Relaxed structures: Fm-3m Ir(111) on R-3m HgIn(01-12)

8 cells of Ir(111) on 3 of HgIn(01-12), with [1-21] along [01-1-1]; the film is strained by +2.6% and +1.6% in the plane and −0.9% along its normal. The learned potential PET-MAD placed the film on the substrate, for up to three pairs of terminations. DFT then relaxed up to 6 Å on each side of the interface, with the rest of the substrate held and the rest of the film rigid, and the same atoms of each slab alone.

The strained slab of Fm-3m Ir(111) alone (Ir48), relaxed in r2SCAN+rVV10:
48
Lattice="0 4.8161 0 -11.0099 0 0 0 0 24" pbc="T T F"
Ir -10.088 1.829 6.593
Ir -7.336 1.829 6.593
Ir -4.583 1.829 6.593
Ir -1.831 1.829 6.593
Ir -8.712 4.237 6.593
Ir -5.96 4.237 6.593
Ir -3.207 4.237 6.593
Ir -0.455 4.237 6.593
Ir -10.088 0.243 8.731
Ir -7.336 0.243 8.731
Ir -4.583 0.243 8.731
Ir -1.831 0.243 8.731
Ir -8.712 2.651 8.731
Ir -5.959 2.651 8.731
Ir -3.207 2.651 8.731
Ir -0.455 2.651 8.731
Ir -8.712 1.043 10.91
Ir -5.96 1.043 10.91
Ir -3.207 1.043 10.91
Ir -0.455 1.043 10.91
Ir -10.088 3.452 10.91
Ir -7.336 3.452 10.91
Ir -4.584 3.452 10.91
Ir -1.831 3.452 10.91
Ir -10.09 1.851 13.11
Ir -7.338 1.851 13.11
Ir -4.585 1.851 13.11
Ir -1.833 1.851 13.11
Ir -8.714 4.259 13.11
Ir -5.961 4.259 13.11
Ir -3.209 4.259 13.11
Ir -0.456 4.259 13.11
Ir -10.088 0.251 15.294
Ir -7.335 0.251 15.294
Ir -4.583 0.251 15.294
Ir -1.831 0.251 15.294
Ir -8.712 2.659 15.294
Ir -5.959 2.659 15.294
Ir -3.207 2.659 15.294
Ir -0.454 2.659 15.294
Ir -8.71 1.059 17.425
Ir -5.957 1.059 17.425
Ir -3.205 1.059 17.425
Ir -0.453 1.059 17.425
Ir -10.086 3.467 17.425
Ir -7.334 3.467 17.425
Ir -4.581 3.467 17.425
Ir -1.829 3.467 17.425
